Relaxed surfaces of Ag2Mo2O7 (P-1)

Miller indices refer to the conventional cell with roughly a = 6.0 Å, b = 7.1 Å, c = 7.6 Å, alpha = 72.5°, beta = 85.5°, gamma = 76.5°. A slab's termination, or an adsorbate's site, needn't be the most stable one. Unless it was free, the lattice is the bulk crystal's, which may come from another functional.

A (010) slab (8 Ag, 8 Mo and 28 O atoms), relaxed in r2SCAN:
44
Lattice="5.9562 0 0 -0.5974 7.5218 0 0 0 27.9323" pbc="T T F"
O 5.266 4.225 7.265
O 2.084 5.924 7.505
Mo 5.345 3.91 8.907
O 4.923 2.191 9.085
Mo 2.071 5.615 9.148
O 1.299 3.687 9.162
Ag 5.666 0.2 9.401
O 3.677 4.703 9.45
Ag 2.354 1.81 9.561
O 0.153 5.804 9.585
O 2.511 7.244 9.867
O 5.493 3.854 11.356
O 1.9 5.27 11.592
Ag 0.295 1.788 11.779
O 4.349 6.368 11.755
Ag 2.949 3.363 12.002
Mo 0.012 5.455 12.024
O 0.788 7.396 11.999
O 3.753 1.325 12.071
Mo 2.664 7.161 12.245
O 0.058 5.231 13.706
O 2.719 6.842 13.928
O 0.941 2.304 14.004
O 3.602 3.915 14.226
Mo 0.996 1.985 15.687
O 0.505 0.298 15.861
O 2.872 1.749 15.934
Mo 3.648 3.69 15.908
Ag 0.711 5.783 15.93
O 5.267 2.777 16.178
Ag 3.365 7.358 16.154
O 1.76 3.875 16.34
O 4.123 5.291 16.576
O 1.149 1.901 18.065
O 3.507 3.341 18.348
Ag 1.306 7.335 18.371
Ag 4.547 1.424 18.532
O -0.017 4.443 18.482
Mo 1.589 3.53 18.784
O 2.361 5.458 18.77
O 4.693 6.955 18.848
Mo 4.271 5.235 19.025
O 1.576 3.222 20.427
O 4.35 4.921 20.667

A (010) slab (8 Ag, 8 Mo and 28 O atoms), relaxed in r2SCAN:
44
Lattice="5.9562 0 0 -0.5974 7.5218 0 0 0 26.4724" pbc="T T F"
O 4.124 5.813 7.327
O 3.468 0.743 7.523
O 2.2 3.179 7.528
O -0.062 1.76 7.632
Ag 4.771 3.692 7.635
O 0.453 7.2 7.6
Ag 1.498 5.245 7.827
Mo 4.519 7.399 7.983
Mo 1.823 1.531 8.054
O 4.465 7.281 9.679
O 1.882 1.529 9.759
O 5.303 4.225 9.902
O 1.984 5.878 10.125
Mo 5.343 3.94 11.587
O 4.855 2.258 11.789
Mo 2.04 5.636 11.805
Ag 5.663 0.238 11.937
O 1.265 3.713 11.851
Ag 2.348 1.799 12.098
O 3.663 4.741 12.062
O 0.143 5.83 12.259
O 2.513 7.24 12.49
O 5.485 3.871 13.982
O 1.898 5.282 14.213
Ag 0.292 1.791 14.374
O 4.335 6.37 14.41
Ag 2.932 3.351 14.536
O 0.776 7.398 14.621
O 3.74 1.332 14.684
Mo 0.001 5.476 14.668
Mo 2.655 7.172 14.885
O 0.057 5.234 16.347
O 2.695 6.886 16.57
O 0.757 2.06 16.714
O 3.533 3.83 16.793
Mo 0.816 2.059 18.418
Mo 3.479 3.713 18.489
Ag 0.544 5.867 18.645
O 2.701 1.83 18.84
Ag 3.227 7.419 18.837
O 0.44 0.411 18.945
O 5.127 2.846 18.949
O 1.589 3.912 18.873
O 3.874 5.299 19.145

A (11-1) slab (16 Ag, 16 Mo and 56 O atoms), relaxed in r2SCAN:
88
Lattice="8.1844 0 0 -1.6666 9.8361 0 0 0 29.8269" pbc="T T F"
O 6.493 8.777 7.394
Ag 6.931 6.654 7.755
O 6.791 4.495 8.024
O 1.927 3.527 8.362
O 7.069 1.568 8.482
O 4.573 2.863 8.462
Mo 8.155 0.065 8.744
Ag 4.168 0.706 8.791
O 1.607 0.53 9.114
O 2.56 8.409 9.179
Mo 6.637 3.313 9.289
Mo 3.27 3.816 9.336
O 0.523 6.569 9.339
O 3.126 5.675 9.639
O 5.845 9.016 10.113
O -0.143 3.51 10.237
Mo 1.906 7.131 10.177
O 5.404 4.402 10.342
Ag 5.514 6.703 10.274
O 5.763 2.07 10.909
O 3.016 2.969 10.881
Ag 2.669 0.733 11.341
Ag 3.895 9.753 11.332
O 1.063 8.35 11.412
O 3.643 7.516 11.619
O 1.534 6.03 12.028
O 7.016 6.67 12.042
Mo 5.199 3.333 12.162
Ag 1.029 3.853 12.294
O 4.149 4.918 12.523
O 1.062 1.707 12.899
Mo 0.211 7.182 12.889
O 6.661 3.759 12.957
O 7.008 0.098 13.206
Mo 3.603 6.557 13.179
O 4.318 2.286 13.289
O -0.318 8.867 13.565
Ag 4.091 0.156 13.864
Mo 0.276 0.553 13.984
O 4.974 7.094 14.024
O 2.247 7.761 13.98
O 0.11 6.283 14.458
O 2.705 5.46 14.629
Ag 2.567 3.237 14.774
Ag -0.316 4.094 15.053
O 7.73 1.871 15.198
O 2.141 1.049 15.369
O 5.462 0.238 15.803
Mo 1.975 6.778 15.843
O 6.522 9.406 15.847
Ag 6.345 7.176 15.963
O 0.903 8.3 16.262
O 6.117 5.046 16.538
Mo 6.832 0.775 16.648
O 3.427 7.234 16.621
Mo 2.04 0.149 16.938
O 3.774 3.573 16.87
O 1.188 5.625 16.928
O 6.287 2.414 17.304
Ag 1.222 3.479 17.533
Mo 5.236 3.999 17.665
O 3.419 0.662 17.785
O 0.716 1.302 17.799
O 5.126 9.652 18.208
O -0.478 8.818 18.415
Ag -0.418 6.599 18.485
Ag 4.874 7.415 18.495
O 7.419 4.363 18.946
O 4.673 5.262 18.918
O 5.032 2.93 19.485
Mo 0.345 0.201 19.65
Ag 4.922 0.629 19.553
O 2.394 3.821 19.59
O 2.923 8.152 19.714
O 7.309 1.657 20.188
O 1.728 0.762 20.488
Mo 7.166 3.516 20.491
Mo 3.798 4.019 20.538
O 6.209 8.759 20.648
O 0.644 6.802 20.713
Ag 6.267 6.626 21.036
Mo 2.28 7.267 21.083
O 3.367 5.764 21.345
O 5.863 4.468 21.364
O 0.324 3.805 21.465
O 3.644 2.837 21.803
Ag 3.505 0.678 22.072
O 2.276 8.391 22.433
